Relaxed surfaces of RhH3 (Cmcm)

Miller indices refer to the conventional cell with roughly a = 2.9 Å, b = 13.4 Å, c = 2.9 Å. A slab's termination, or an adsorbate's site, needn't be the most stable one. Unless it was free, the lattice is the bulk crystal's, which may come from another functional.

A (010) slab (12 H and 4 Rh atoms), relaxed in r2SCAN+rVV10:
16
Lattice="2.8678 0 0 0 2.8701 0 0 0 25.3754" pbc="T T F"
H 0.717 0 7.155
H 2.151 1.435 7.156
Rh 2.151 0 8.129
H 0.717 0 9.333
H 2.151 1.435 9.334
Rh 0.717 1.435 10.541
H 0.717 0 11.511
H 2.151 1.435 11.515
H 2.151 0 13.864
H 0.717 1.435 13.86
Rh 2.151 1.435 14.834
H 2.151 0 16.042
H 0.717 1.435 16.041
Rh 0.717 0 17.246
H 2.151 0 18.221
H 0.717 1.435 18.219
